Relaxed surfaces of GeSe2O8 (P-3)

Miller indices refer to the conventional cell with roughly a = 4.8 Å, c = 7.0 Å. A slab's termination, or an adsorbate's site, needn't be the most stable one. Unless it was free, the lattice is the bulk crystal's, which may come from another functional.

A (0001) slab (2 Ge, 16 O and 4 Se atoms), relaxed in r2SCAN+rVV10:
22
Lattice="4.8158 0 0 -2.4079 4.1706 0 0 0 27.3658" pbc="T T F"
O 2.408 1.39 6.942
Se 2.408 1.39 8.517
O 1.523 0.108 9.155
O 3.961 1.265 9.155
O 1.739 2.797 9.155
Ge 0 0 10.255
O 0.663 1.373 11.356
O -1.551 2.91 11.356
O 0.887 4.059 11.356
Se 0 2.78 11.99
O 0 2.78 13.566
O 2.408 1.39 13.799
Se 2.408 1.39 15.376
O 1.521 0.112 16.009
O 3.959 1.261 16.009
O 1.744 2.798 16.009
Ge 0 0 17.111
O 0.668 1.373 18.211
O -1.553 2.905 18.211
O 0.884 4.063 18.211
Se 0 2.78 18.849
O 0 2.78 20.424

A (0001) slab (3 Ge, 24 O and 6 Se atoms), relaxed in r2SCAN+rVV10 with the first 13 atoms held:
33
Lattice="4.8158 0 0 -2.4079 4.1706 0 0 0 34.2092" pbc="T T F"
O 0 2.78 13.572
O 2.408 1.39 13.793
Se 2.408 1.39 15.37
O 1.521 0.112 16.004
O 3.958 1.261 16.004
O 1.745 2.798 16.004
Ge 0 0 17.105
O 0.663 1.373 18.205
O -1.55 2.91 18.205
O 0.887 4.058 18.205
Se 0 2.78 18.839
O 0 2.78 20.416
O 2.408 1.39 20.637
O 2.408 1.39 6.948
Se 2.408 1.39 8.523
O 1.523 0.108 9.16
O 3.961 1.265 9.16
O 1.74 2.798 9.16
Ge 0 0 10.261
O 0.663 1.372 11.363
O -1.551 2.91 11.363
O 0.888 4.059 11.363
Se 0 2.78 11.996
Se 2.408 1.39 22.213
O 1.52 0.112 22.846
O 3.959 1.26 22.846
O 1.745 2.798 22.846
Ge 0 0 23.948
O 0.668 1.373 25.049
O -1.553 2.905 25.049
O 0.885 4.063 25.049
Se 0 2.78 25.686
O 0 2.78 27.261
